Relaxed point defects in Bi2O2Se (I4/mmm)

Each is one defect in a periodic cell, named by the atoms that it adds and removes. Nearby atoms may have rearranged, and its site needn't be the most stable one. Unless it was free, the lattice is the bulk crystal's, which may come from another functional.

Mo in place of one Bi atom (Bi23MoO24Se12, charge +4, atomic moments summing to 0.6 μB), loosely relaxed in HSE06:
60
Lattice="7.7855 -7.7855 0 9.7318 1.9464 -6.1434 9.7318 1.9464 6.1434" pbc="T T T"
Se 13.729 -1.886 -5.956
Bi 15.436 -3.834 -4.365
Bi 11.628 -0.112 -4.336
O 11.715 -5.851 -3.085
O 15.76 -5.904 -3.131
O 19.463 -1.984 -3.068
O 11.668 -1.879 -3.051
O 15.574 -1.943 -3.104
O 9.669 0.122 -3.093
O 17.465 -4.037 -2.971
O 13.695 -3.912 -3.014
O 21.392 -3.942 -3.034
O 13.628 0.054 -3.046
O 11.364 1.964 -2.949
Mo 9.61 1.893 -2.216
Bi 13.558 -2.006 -1.876
Bi 9.711 -2.078 -1.779
Bi 5.783 -1.979 -1.845
Bi 21.361 -2.009 -1.811
Bi 17.569 1.953 -1.841
Bi 9.673 -5.93 -1.724
Bi 13.494 -5.807 -1.737
Bi 17.386 -1.945 -1.736
Bi 13.812 1.914 -1.723
Se 16.08 -4.296 -0.436
Se 8.296 0.285 -0.393
Se 11.03 0.554 -0.426
Se 11.82 -3.878 -0.104
Se 15.578 -0.034 -0.122
Se 23.346 -3.904 0.007
Se 4.04 0.085 0.004
Se 7.908 -3.845 0.088
Se 19.545 0.053 0.148
Se 19.559 -3.733 0.194
Bi 21.289 -2.038 1.723
Bi 17.521 -5.773 1.811
Bi 5.723 -1.991 1.812
Bi 17.453 1.826 1.792
Bi 9.611 -5.872 1.873
Bi 13.531 -5.855 1.89
Bi 9.666 -2.038 1.915
Bi 17.59 -1.976 1.868
Bi 13.647 2.024 1.881
Bi 13.607 -1.97 1.967
O 15.554 -5.828 3.096
O 13.604 -3.902 3.076
O 17.508 -3.848 3.122
O 11.678 -1.96 3.117
O 15.531 -1.968 3.116
O 19.456 -1.965 3.077
O 7.812 -1.915 3.09
O 5.859 0.029 3.098
O 9.761 -0.001 3.052
O 13.62 -0.022 3.086
O 17.533 -0.027 3.061
O 11.727 1.947 3.119
O 15.571 1.913 3.067
Bi 11.61 0.034 4.332
Bi 15.6 -3.978 4.357
Se 17.593 -5.745 6.012

Mo in place of one Bi atom (Bi23MoO24Se12, charge +3), relaxed in HSE06:
60
Lattice="7.7855 -7.7855 0 9.7318 1.9464 -6.1434 9.7318 1.9464 6.1434" pbc="T T T"
Se 13.681 -1.859 -5.99
Bi 15.278 -3.639 -4.496
Bi 11.512 -0.083 -4.291
O 15.837 -5.81 -3.311
O 13.631 -3.853 -3.065
O 19.453 -1.963 -3.062
O 15.571 -1.853 -3.087
O 21.344 -3.951 -3.033
O 9.693 -3.9 -3.04
O 17.467 -3.918 -2.963
O 11.628 -1.871 -3.028
O 9.669 0.089 -2.97
O 13.599 0.097 -3.024
O 15.556 1.99 -3.003
O 11.254 1.989 -2.805
Mo 17.224 -5.837 -2.276
Bi 17.568 1.987 -1.892
Bi 5.801 -2.005 -1.844
Bi 13.447 -1.982 -1.81
Bi 17.395 -1.977 -1.782
Bi 21.422 -2.033 -1.819
Bi 9.649 -1.943 -1.752
Bi 9.674 -5.907 -1.746
Bi 13.434 -5.859 -1.732
Bi 13.676 1.87 -1.693
Se 16.058 -4.266 -0.463
Se 8.259 0.383 -0.468
Se 11.867 -3.927 -0.092
Se 4.031 0.085 -0.094
Se 23.406 -3.838 0.043
Se 15.635 0.076 -0.015
Se 7.904 -3.868 0.081
Se 11.872 -0.061 0.128
Se 19.564 -3.814 0.187
Se 19.56 0.107 0.186
Bi 17.336 1.717 1.66
Bi 9.825 1.934 1.703
Bi 21.271 -2.058 1.776
Bi 13.505 -5.86 1.887
Bi 9.567 -5.819 1.906
Bi 9.736 -1.999 1.897
Bi 17.584 -2.004 1.879
Bi 5.746 -1.921 1.886
Bi 13.522 -1.869 1.856
Bi 13.608 1.947 1.858
O 15.611 -5.861 2.979
O 17.533 -3.928 3.033
O 7.806 -1.858 3.045
O 9.791 -0.018 3.049
O 17.529 -0.036 3.048
O 13.6 -3.97 3.086
O 21.396 -3.896 3.076
O 11.69 -2.009 3.11
O 15.605 -1.999 3.118
O 13.663 -0.036 3.093
O 11.732 1.925 3.13
O 15.599 1.905 3.077
Bi 15.598 -3.988 4.241
Bi 11.604 0.073 4.372
Se 9.876 1.96 5.994

Mo in place of one Bi atom (Bi23MoO24Se12, charge +2, atomic moments summing to 1 μB), relaxed in HSE06:
60
Lattice="7.7855 -7.7855 0 9.7318 1.9464 -6.1434 9.7318 1.9464 6.1434" pbc="T T T"
Se 13.637 -1.951 -6.057
Bi 15.548 -3.907 -4.333
Bi 11.659 0.009 -4.326
O 13.633 -3.913 -3.086
O 21.4 -3.892 -3.068
O 15.558 -1.97 -3.114
O 7.803 -1.928 -3.091
O 11.68 -1.929 -3.122
O 5.856 0.004 -3.066
O 13.606 0.009 -3.081
O 15.728 -5.842 -3.015
O 17.522 -4.023 -2.999
O 9.738 0.147 -3.001
O 11.536 1.956 -3.016
Mo 17.519 -5.836 -1.954
Bi 9.766 -5.825 -1.85
Bi 5.848 -1.954 -1.834
Bi 13.613 -1.965 -1.839
Bi 17.463 -2.004 -1.754
Bi 21.399 -1.966 -1.831
Bi 13.571 1.9 -1.75
Bi 17.489 1.913 -1.844
Bi 13.685 -5.824 -1.747
Bi 9.775 -1.903 -1.744
Se 15.861 -4.184 -0.384
Se 8.089 0.291 -0.371
Se 11.4 0.303 -0.391
Se 19.215 -4.135 -0.331
Se 11.765 -3.792 -0.072
Se 15.505 -0.086 -0.075
Se 23.325 -3.913 0.051
Se 7.843 -3.829 0.08
Se 3.956 0.043 0.068
Se 19.449 -0.038 0.059
Bi 9.667 -5.882 1.836
Bi 5.76 -2.013 1.816
Bi 21.455 -1.894 1.811
Bi 9.732 1.947 1.8
Bi 17.562 1.988 1.834
Bi 13.543 -5.894 1.88
Bi 9.668 -2.026 1.882
Bi 13.621 -1.95 1.948
Bi 17.578 -1.87 1.878
Bi 13.695 1.997 1.881
O 21.39 -3.89 3.02
O 5.861 -0.001 3.027
O 15.554 -5.839 3.094
O 9.729 -3.906 3.05
O 13.63 -3.885 3.087
O 17.527 -3.876 3.06
O 19.468 -1.958 3.059
O 7.788 -1.94 3.066
O 11.68 -1.947 3.114
O 15.577 -1.944 3.115
O 9.731 -0.012 3.067
O 13.634 -0.01 3.099
O 11.707 1.94 3.093
Bi 15.634 -3.961 4.33
Bi 11.617 0.044 4.334
Se 17.526 -5.827 6.11

Mo in place of one Bi atom (Bi23MoO24Se12, charge +1, atomic moments summing to 1.8 μB), loosely relaxed in HSE06:
60
Lattice="7.7855 -7.7855 0 9.7318 1.9464 -6.1434 9.7318 1.9464 6.1434" pbc="T T T"
Se 13.656 -1.832 -6.063
Bi 11.71 -0.144 -4.386
Bi 15.524 -4.034 -4.319
O 13.657 -3.931 -3.056
O 15.612 -1.995 -3.081
O 19.415 -1.998 -3.07
O 11.679 -1.938 -3.1
O 5.816 0.033 -3.055
O 13.648 -0.006 -3.077
O 9.725 0.057 -3.118
O 11.586 1.894 -3.057
O 15.684 -5.884 -3.043
O 9.726 -3.88 -3.031
O 17.532 -0.023 -3.028
O 17.538 -4.136 -2.842
Mo 9.754 1.738 -2.103
Bi 17.532 1.899 -1.874
Bi 9.726 -5.889 -1.793
Bi 13.679 -5.932 -1.753
Bi 13.627 -2.091 -1.82
Bi 17.49 -2.08 -1.758
Bi 5.81 -2.021 -1.833
Bi 9.749 -1.997 -1.789
Bi 21.391 -1.998 -1.832
Bi 13.63 1.774 -1.764
Se 8.093 0.426 -0.356
Se 11.389 0.423 -0.395
Se 15.48 0.118 -0.075
Se 7.788 -7.658 -0.039
Se 7.813 -3.737 0
Se 11.674 -3.679 -0.034
Se 3.936 0.163 0.026
Se 23.396 -3.758 0.104
Se 15.526 -3.688 0.074
Se 19.445 -3.731 0.091
Se 19.449 0.09 0.066
Bi 17.509 -5.822 1.746
Bi 5.825 -2.083 1.837
Bi 13.702 -2.055 1.822
Bi 17.578 -1.975 1.843
Bi 21.377 -2.031 1.794
Bi 17.497 1.865 1.785
Bi 9.706 -5.985 1.879
Bi 13.571 -5.883 1.875
Bi 9.702 -2.078 1.866
Bi 13.631 1.98 1.878
O 5.897 0.003 3.021
O 9.728 0.028 2.988
O 11.669 -5.822 3.069
O 15.565 -5.817 3.092
O 13.604 -3.881 3.072
O 17.519 -3.852 3.083
O 21.382 -3.888 3.067
O 11.617 -1.968 3.115
O 15.548 -1.936 3.114
O 13.602 0.028 3.069
O 17.487 0.033 3.055
O 11.673 1.952 3.093
Bi 15.627 -3.974 4.348
Bi 11.642 -0.03 4.265

Mo in place of one Bi atom (Bi23MoO24Se12, atomic moments summing to 2.7 μB), loosely relaxed in HSE06:
60
Lattice="7.7855 -7.7855 0 9.7318 1.9464 -6.1434 9.7318 1.9464 6.1434" pbc="T T T"
Bi 11.684 -0.157 -4.386
Bi 15.615 -4.013 -4.262
O 15.723 -5.903 -3.081
O 21.371 -3.872 -3.069
O 11.708 -1.962 -3.096
O 15.586 -1.935 -3.069
O 19.429 -1.943 -3.063
O 9.732 -0.1 -3.092
O 5.838 0.026 -3.068
O 13.63 0.009 -3.076
O 11.536 1.903 -3.074
O 9.737 -3.888 -3.048
O 13.701 -3.925 -3.039
O 17.513 -3.945 -2.871
Mo 9.742 1.59 -2.014
Bi 17.52 1.925 -1.891
Bi 9.744 -5.909 -1.796
Bi 13.695 -5.94 -1.776
Bi 13.619 -2.062 -1.83
Bi 5.813 -2.028 -1.816
Bi 9.745 -2.022 -1.804
Bi 17.499 -2.042 -1.761
Bi 21.398 -1.979 -1.837
Bi 13.576 1.796 -1.777
Se 7.989 0.342 -0.252
Se 11.499 0.361 -0.276
Se 7.788 -7.65 -0.038
Se 3.9 -3.759 0.027
Se 7.77 -3.753 0.001
Se 11.711 -3.725 -0.008
Se 3.949 0.166 -0.01
Se 15.469 0.169 -0.037
Se 23.367 -3.755 0.06
Se 15.547 -3.703 0.097
Se 19.471 -3.711 0.084
Se 19.479 0.117 0.055
Bi 17.502 -5.839 1.714
Bi 13.54 -5.88 1.847
Bi 13.699 -2.056 1.801
Bi 21.407 -2.06 1.784
Bi 5.821 -2.042 1.839
Bi 9.711 -2.042 1.845
Bi 17.562 -2.002 1.843
Bi 17.502 1.84 1.784
Bi 9.641 -5.957 1.909
Bi 13.64 1.942 1.854
O 5.869 0.014 3.025
O 9.726 0.033 2.983
O 15.558 -5.817 3.077
O 13.598 -3.883 3.06
O 17.516 -3.856 3.082
O 21.409 -3.889 3.068
O 7.798 -1.928 3.074
O 11.629 -1.941 3.098
O 15.54 -1.942 3.117
O 13.61 0.034 3.063
O 17.484 0.002 3.07
O 11.679 1.965 3.085
Bi 15.615 -3.98 4.35
Bi 11.657 -0.025 4.262

Mo in place of one Bi atom (Bi23MoO24Se12, charge -1, atomic moments summing to 2 μB), loosely relaxed in HSE06:
60
Lattice="7.7855 -7.7855 0 9.7318 1.9464 -6.1434 9.7318 1.9464 6.1434" pbc="T T T"
Se 13.607 -1.905 -6.071
Bi 11.808 -0.103 -4.389
Bi 15.59 -3.931 -4.252
O 11.689 -1.955 -3.081
O 19.438 -1.962 -3.062
O 7.784 -1.907 -3.054
O 9.754 0.024 -3.116
O 11.75 1.938 -3.121
O 15.568 1.941 -3.051
O 11.687 -5.849 -3.042
O 17.555 -4.018 -2.986
O 9.728 -3.886 -3.027
O 13.649 -3.93 -3.016
O 21.401 -3.869 -3.036
O 15.597 -2.003 -3.047
O 5.833 0.029 -3.02
O 13.644 -0.024 -3.04
O 17.526 -0.027 -3.005
O 15.636 -5.886 -2.933
Mo 9.906 1.839 -2.238
Bi 9.714 -5.886 -1.82
Bi 5.837 -1.992 -1.802
Bi 13.683 -2.003 -1.831
Bi 17.567 -2.024 -1.754
Bi 9.806 -1.94 -1.783
Bi 21.43 -1.948 -1.803
Bi 13.647 1.874 -1.779
Bi 17.557 1.939 -1.801
Bi 13.709 -5.873 -1.742
Se 11.296 0.372 -0.39
Se 7.73 -3.845 0.03
Se 11.626 -3.754 0.032
Se 23.326 -3.836 0.048
Se 19.384 0.025 0.011
Se 3.853 0.07 0.042
Se 15.489 0.064 0.001
Se 15.509 -3.814 0.099
Se 19.434 -3.756 0.11
Se 7.66 0.026 0.164
Bi 17.471 -5.844 1.71
Bi 9.811 -5.873 1.799
Bi 13.709 -2.048 1.833
Bi 21.397 -2.018 1.821
Bi 5.918 -1.946 1.813
Bi 17.529 1.919 1.844
Bi 13.632 -5.902 1.863
Bi 9.693 -1.999 1.861
Bi 17.57 -1.954 1.854
Bi 13.663 1.979 1.88
O 9.724 0.024 3.03
O 15.545 -5.832 3.124
O 13.623 -3.866 3.101
O 17.503 -3.878 3.088
O 11.637 -1.939 3.107
O 15.559 -1.936 3.129
O 13.607 0.026 3.086
O 11.661 1.953 3.066
Bi 11.665 0.001 4.276
Bi 15.628 -3.946 4.376
Se 17.473 -5.785 6.128

Ru in place of one Bi atom (Bi23O24RuSe12, charge -1), loosely relaxed in r2SCAN:
60
Lattice="7.7855 -7.7855 0 9.7318 1.9464 -6.1434 9.7318 1.9464 6.1434" pbc="T T T"
Bi 15.654 -3.945 -4.254
Bi 11.614 0.099 -4.254
O 15.494 -5.866 -3.116
O 9.74 -3.877 -3.055
O 21.418 -3.893 -3.053
O 15.555 -1.975 -3.055
O 11.69 -1.925 -3.051
O 9.693 -0.027 -3.081
O 17.501 -0.022 -3.05
O 15.562 1.923 -3.082
O 13.624 -3.885 -3.023
O 17.545 -3.908 -2.971
O 7.759 -1.956 -3.033
O 5.808 -0.031 -3.002
O 13.603 -0.006 -3.017
O 11.674 1.978 -2.983
Bi 9.743 -5.829 -1.851
Bi 13.743 -5.834 -1.78
Bi 5.835 -1.957 -1.789
Bi 17.519 -1.956 -1.765
Bi 21.414 -1.96 -1.758
Bi 13.665 -1.909 -1.821
Bi 9.732 -1.807 -1.776
Bi 13.635 1.932 -1.757
Bi 17.512 1.939 -1.814
Ru 17.956 -5.422 -1.54
Se 15.912 -4.223 -0.237
Se 19.401 -3.937 -0.204
Se 11.367 0.344 -0.247
Se 23.325 -3.892 -0.084
Se 11.728 -3.854 0.043
Se 15.505 -0.068 -0.033
Se 19.472 -0.073 -0.029
Se 19.43 3.848 0.038
Se 7.762 -3.927 0.076
Se 7.692 -0.137 0.068
Se 3.864 -0.025 0.074
Bi 9.684 1.901 1.702
Bi 13.579 -5.888 1.831
Bi 9.666 -1.987 1.828
Bi 5.835 -1.941 1.79
Bi 9.716 -5.846 1.856
Bi 13.601 -1.967 1.89
Bi 17.543 -1.912 1.875
Bi 21.462 -1.864 1.88
Bi 13.642 1.976 1.883
Bi 17.567 2.01 1.866
O 13.649 -3.894 3.036
O 15.532 -5.867 3.105
O 9.727 -3.888 3.067
O 17.533 -3.88 3.052
O 21.411 -3.872 3.054
O 15.554 -1.968 3.092
O 11.685 -1.941 3.079
O 9.713 -0.04 3.076
O 13.593 -0.013 3.06
O 11.705 1.947 3.104
Bi 15.573 -3.931 4.34
Bi 11.647 -0.014 4.342
Se 13.601 -1.972 6.115

Ru in place of one Bi atom (Bi23O24RuSe12, charge +1, atomic moments summing to 1.8 μB), loosely relaxed in r2SCAN:
60
Lattice="7.7855 -7.7855 0 9.7318 1.9464 -6.1434 9.7318 1.9464 6.1434" pbc="T T T"
Bi 11.808 -0.045 -4.393
Bi 15.685 -3.975 -4.239
Bi 7.897 0.114 -4.208
O 11.757 1.937 -3.154
O 17.603 -4.055 -3.051
O 13.633 -3.947 -3.051
O 11.671 -1.968 -3.108
O 15.601 -2.046 -3.092
O 7.771 -1.888 -3.079
O 13.64 -0.033 -3.08
O 9.823 0.133 -3.068
O 5.845 0.041 -3.025
O 17.506 -0.02 -3.032
O 15.677 -5.849 -2.849
Ru 10.173 1.915 -2.034
Bi 9.724 -5.86 -1.859
Bi 13.745 -1.966 -1.832
Bi 17.574 -1.987 -1.763
Bi 5.83 -1.921 -1.801
Bi 9.842 -1.943 -1.775
Bi 21.455 -1.884 -1.81
Bi 13.74 1.933 -1.791
Bi 17.569 1.952 -1.762
Bi 13.746 -5.837 -1.715
Se 19.057 -4.236 -0.409
Se 11.275 0.322 -0.42
Se 19.362 -0.105 -0.055
Se 15.427 -0.014 -0.057
Se 23.258 -3.927 -0.025
Se 11.584 -3.733 -0.016
Se 3.825 -0.007 0.047
Se 23.268 -0.049 0.006
Se 7.727 -3.906 0.053
Se 15.406 -3.824 0.078
Se 7.65 0 0.096
Bi 13.632 -5.867 1.847
Bi 9.796 -5.799 1.78
Bi 17.432 -5.822 1.768
Bi 13.702 -2.019 1.815
Bi 5.915 -1.936 1.786
Bi 9.672 -1.97 1.854
Bi 17.513 -1.852 1.879
Bi 21.489 -1.94 1.861
Bi 13.699 1.978 1.875
O 9.698 -3.897 3.046
O 9.699 0.02 3.047
O 11.637 1.951 3.027
O 11.674 -5.81 3.082
O 15.515 -5.83 3.131
O 13.616 -3.855 3.085
O 17.489 -3.877 3.054
O 21.383 -3.904 3.07
O 19.444 -1.971 3.077
O 11.626 -1.93 3.086
O 15.568 -1.919 3.114
O 5.849 -0.009 3.057
O 13.62 0.045 3.077
Bi 11.669 0.032 4.286
Bi 15.613 -3.91 4.382
Se 9.649 1.918 6.066

Ru in place of one Bi atom (Bi23O24RuSe12, charge +3), loosely relaxed in r2SCAN:
60
Lattice="7.7855 -7.7855 0 9.7318 1.9464 -6.1434 9.7318 1.9464 6.1434" pbc="T T T"
Bi 15.62 -3.933 -4.261
Bi 11.571 0.114 -4.264
O 17.51 -3.581 -3.252
O 11.673 -5.844 -3.058
O 7.804 -1.928 -3.08
O 11.682 -1.918 -3.124
O 15.474 -1.879 -3.113
O 13.561 0.063 -3.103
O 15.544 1.923 -3.069
O 15.74 -5.808 -2.988
O 13.639 -3.901 -3.015
O 21.403 -3.89 -3.016
O 5.859 0.045 -3.05
O 11.509 2.001 -3.02
O 9.724 0.001 -2.915
Bi 17.489 -1.811 -1.943
Bi 13.567 -5.88 -1.79
Bi 9.749 -5.836 -1.795
Bi 5.925 -1.971 -1.752
Bi 13.543 -1.886 -1.845
Bi 21.481 -1.871 -1.809
Bi 13.639 1.891 -1.806
Bi 17.475 1.909 -1.753
Bi 9.738 -2.004 -1.72
Ru 9.709 1.567 -1.629
Se 18.667 -4.376 -0.358
Se 16.343 -4.338 -0.347
Se 8.02 0.19 -0.269
Se 11.463 0.198 -0.271
Se 23.24 -3.973 0.038
Se 27.203 -3.901 0.024
Se 11.84 -3.783 0.012
Se 7.785 -3.737 -0.047
Se 15.432 -0.038 -0.018
Se 3.988 0.062 0.001
Se 19.457 -0.116 0.068
Bi 5.734 -1.988 1.773
Bi 21.512 -1.862 1.843
Bi 9.664 -5.863 1.875
Bi 13.523 -5.89 1.901
Bi 9.765 -1.954 1.851
Bi 13.661 -1.905 1.944
Bi 17.567 -1.826 1.903
Bi 13.704 1.934 1.894
Bi 17.565 2.078 1.879
Bi 9.731 1.835 2.031
O 7.768 -1.897 2.979
O 13.661 -3.882 3.086
O 17.52 -3.907 3.107
O 9.803 -3.822 3.074
O 19.471 -1.985 3.063
O 11.743 -1.901 3.132
O 15.598 -1.945 3.139
O 13.648 0.018 3.118
O 15.533 -5.884 3.19
O 9.742 -0.08 3.214
O 11.706 1.936 3.181
Bi 15.618 -3.912 4.391
Bi 11.739 0.004 4.442
Se 13.597 -1.929 6.136

Ru in place of one Bi atom (Bi23O24RuSe12, charge -3), loosely relaxed in r2SCAN:
60
Lattice="7.7855 -7.7855 0 9.7318 1.9464 -6.1434 9.7318 1.9464 6.1434" pbc="T T T"
Se 9.715 1.94 -6.1
Bi 15.646 -3.946 -4.331
Bi 11.61 0.076 -4.332
O 15.466 -5.828 -3.213
O 17.521 -3.793 -3.203
O 9.737 -0.084 -3.192
O 11.799 1.953 -3.228
O 11.717 -5.776 -3.114
O 9.799 -3.857 -3.09
O 13.623 -3.861 -3.082
O 15.511 -1.963 -3.113
O 11.723 -1.936 -3.119
O 17.442 -0.053 -3.092
O 5.841 -0.012 -3.066
O 13.613 -0.044 -3.08
O 15.53 1.878 -3.121
Bi 13.781 -5.801 -1.808
Bi 9.87 -5.731 -1.788
Bi 17.519 -2.112 -1.801
Bi 13.623 -1.95 -1.836
Bi 21.395 -1.964 -1.815
Bi 5.875 -1.921 -1.811
Bi 9.763 -1.778 -1.803
Bi 17.38 1.82 -1.781
Bi 13.481 1.92 -1.808
Se 15.679 -4.017 -0.154
Se 19.337 -3.997 -0.159
Se 11.578 0.126 -0.167
Ru 9.742 1.947 -0.214
Se 23.285 -3.897 -0.065
Se 19.477 -0.083 -0.065
Se 7.921 0.095 -0.136
Se 11.694 -3.869 -0.036
Se 7.762 -3.82 -0.027
Se 3.951 -0.006 -0.044
Se 15.549 -0.023 -0.036
Bi 9.676 -5.893 1.811
Bi 13.582 -5.875 1.847
Bi 5.787 -2.003 1.814
Bi 9.661 -1.982 1.84
Bi 13.631 -1.939 1.812
Bi 21.448 -1.893 1.813
Bi 17.583 2.026 1.82
Bi 17.567 -1.901 1.853
Bi 13.673 1.985 1.851
Bi 9.727 1.939 2.221
O 13.627 -3.853 3.014
O 13.643 -0.026 3.026
O 11.688 -5.816 3.07
O 9.753 -3.881 3.051
O 11.738 -1.955 3.053
O 15.529 -1.925 3.062
O 17.508 -0.002 3.05
O 15.336 -5.864 3.219
O 17.532 -3.684 3.17
O 9.712 -0.225 3.186
O 11.894 1.969 3.191
Bi 15.513 -3.831 4.361
Bi 11.745 -0.079 4.358
Se 13.614 -1.951 6.001

Ru in place of one Bi atom (Bi23O24RuSe12, charge -2, atomic moments summing to 0.8 μB), loosely relaxed in r2SCAN:
60
Lattice="7.7855 -7.7855 0 9.7318 1.9464 -6.1434 9.7318 1.9464 6.1434" pbc="T T T"
Bi 15.613 -3.871 -4.349
Bi 11.608 0.112 -4.259
O 9.741 -3.882 -3.069
O 13.656 -3.939 -3.074
O 21.37 -3.941 -3.059
O 17.515 -3.775 -3.12
O 11.724 -1.982 -3.073
O 15.531 -1.935 -3.13
O 9.744 -0.149 -3.105
O 15.552 1.934 -3.075
O 15.728 -5.807 -2.985
O 7.779 -1.958 -3.05
O 5.869 0.008 -3.042
O 13.575 0.017 -3.037
O 11.525 1.983 -3.008
Bi 9.741 -5.836 -1.863
Bi 13.786 -5.812 -1.756
Bi 5.847 -1.945 -1.795
Bi 9.744 -1.901 -1.804
Bi 13.659 -1.914 -1.823
Bi 17.533 -1.891 -1.814
Bi 21.427 -1.92 -1.803
Bi 13.468 1.979 -1.754
Bi 17.484 1.977 -1.832
Ru 17.494 -5.241 -1.66
Se 15.757 -4.117 -0.243
Se 19.254 -4.119 -0.226
Se 23.295 -3.983 -0.071
Se 19.466 -0.123 -0.076
Se 7.769 -3.93 0.003
Se 11.772 -3.948 0.023
Se 7.832 -0.051 -0.031
Se 15.565 -0.123 0.021
Se 3.874 -0.047 0.002
Se 19.442 3.823 0.023
Se 11.719 -0.116 0.067
Bi 9.73 1.919 1.707
Bi 13.564 -5.864 1.837
Bi 9.693 -5.842 1.805
Bi 5.792 -1.895 1.8
Bi 9.703 -1.935 1.812
Bi 13.528 -1.863 1.773
Bi 17.496 -1.882 1.846
Bi 21.457 -1.899 1.859
Bi 13.673 1.977 1.859
Bi 17.618 2.065 1.9
O 9.757 -3.888 3.035
O 13.615 -3.927 3.042
O 17.528 -3.903 3.022
O 21.39 -3.884 3.044
O 9.722 -0.018 3.046
O 15.57 -5.864 3.057
O 15.585 -1.958 3.092
O 7.767 -1.945 3.054
O 11.686 -1.943 3.098
O 13.629 0.001 3.071
O 11.689 1.935 3.089
Bi 15.565 -3.888 4.286
Bi 11.663 0.023 4.36
Se 13.607 -2.008 6.091

Ru in place of one Bi atom (Bi23O24RuSe12, atomic moments summing to 1 μB), loosely relaxed in r2SCAN:
60
Lattice="7.7855 -7.7855 0 9.7318 1.9464 -6.1434 9.7318 1.9464 6.1434" pbc="T T T"
Bi 11.677 -0.059 -4.365
Bi 15.651 -4.005 -4.254
O 11.686 -5.829 -3.064
O 9.746 -3.91 -3.062
O 11.704 -1.964 -3.119
O 15.562 -1.938 -3.077
O 19.442 -1.939 -3.061
O 9.741 -0.073 -3.095
O 5.846 0.033 -3.066
O 13.626 0.011 -3.088
O 17.515 0.004 -3.068
O 11.555 1.89 -3.054
O 15.713 -5.903 -3.047
O 13.686 -3.933 -3.041
O 17.51 -3.892 -2.962
O 21.377 -3.888 -3.043
Ru 9.763 1.477 -1.866
Bi 17.515 1.929 -1.871
Bi 9.753 -5.884 -1.799
Bi 13.733 -5.894 -1.773
Bi 5.815 -2.003 -1.815
Bi 9.735 -2.037 -1.799
Bi 13.623 -2.013 -1.831
Bi 17.504 -2.026 -1.771
Bi 21.386 -1.952 -1.802
Bi 13.567 1.864 -1.781
Se 8.047 0.333 -0.299
Se 11.449 0.323 -0.34
Se 7.796 -7.698 0.002
Se 3.915 -3.819 -0.039
Se 7.794 -3.79 -0.017
Se 19.44 -3.795 0.021
Se 23.367 -3.821 0.039
Se 11.693 -3.746 0.002
Se 3.962 0.104 0.001
Se 15.428 0.092 -0.023
Se 19.476 0.07 0.03
Se 15.54 -3.756 0.082
Bi 17.497 -5.803 1.768
Bi 5.805 -2.013 1.835
Bi 9.72 -2.027 1.848
Bi 13.706 -2.028 1.793
Bi 17.556 -1.97 1.823
Bi 21.437 -2.006 1.8
Bi 17.508 1.916 1.794
Bi 9.623 -5.952 1.906
Bi 13.538 -5.854 1.859
Bi 13.665 1.982 1.853
O 5.861 0.003 3.026
O 9.72 0.027 3.012
O 15.555 -5.825 3.082
O 13.608 -3.887 3.07
O 17.522 -3.861 3.081
O 11.636 -1.939 3.096
O 15.557 -1.949 3.108
O 13.623 0.031 3.059
O 17.5 0.003 3.054
O 11.68 1.962 3.08
Bi 11.677 -0.023 4.285
Bi 15.581 -3.934 4.359

Ru in place of one Bi atom (Bi23O24RuSe12, charge +2, atomic moments summing to 2.7 μB), loosely relaxed in r2SCAN:
60
Lattice="7.7855 -7.7855 0 9.7318 1.9464 -6.1434 9.7318 1.9464 6.1434" pbc="T T T"
Bi 11.76 -0.184 -4.415
Bi 15.618 -4.022 -4.269
O 15.752 -5.952 -3.114
O 11.672 -5.833 -3.063
O 21.366 -3.885 -3.057
O 11.714 -1.966 -3.092
O 15.623 -1.973 -3.065
O 19.41 -1.981 -3.056
O 7.747 -1.927 -3.062
O 9.745 -0.09 -3.135
O 5.813 0.033 -3.068
O 13.668 -0.003 -3.073
O 11.538 1.836 -3.093
O 9.732 -3.896 -3.045
O 13.72 -3.948 -3.042
O 17.537 0.008 -3.034
O 17.535 -4.071 -2.764
Ru 9.743 1.546 -2.165
Bi 17.558 1.949 -1.877
Bi 9.705 -5.904 -1.761
Bi 13.611 -5.914 -1.761
Bi 9.762 -2.072 -1.787
Bi 13.655 -2.081 -1.827
Bi 5.778 -2.012 -1.812
Bi 21.38 -1.96 -1.815
Bi 13.668 1.819 -1.781
Bi 17.511 -2.087 -1.713
Se 8.185 0.492 -0.44
Se 11.337 0.485 -0.444
Se 7.807 -3.774 -0.003
Se 11.694 -3.733 -0.023
Se 15.433 0.133 -0.022
Se 3.965 0.154 0.003
Se 3.936 -3.793 0.061
Se 23.394 -3.77 0.088
Se 15.515 -3.676 0.115
Se 19.475 -3.71 0.095
Se 19.487 0.095 0.076
Bi 17.437 1.824 1.748
Bi 17.51 -5.755 1.751
Bi 13.697 -2.037 1.814
Bi 17.549 -1.968 1.845
Bi 21.388 -2.041 1.775
Bi 9.636 -5.964 1.926
Bi 13.533 -5.832 1.876
Bi 5.851 -2.051 1.851
Bi 9.705 -2.049 1.875
Bi 13.63 1.984 1.866
O 5.886 0.018 3.034
O 9.724 0.049 2.973
O 15.559 -5.806 3.075
O 13.586 -3.881 3.084
O 17.509 -3.843 3.094
O 11.601 -1.951 3.122
O 15.531 -1.938 3.129
O 13.596 0.041 3.075
O 11.662 1.965 3.084
Bi 11.634 -0.005 4.279
Bi 15.604 -3.958 4.372
Se 17.538 -5.717 6.066
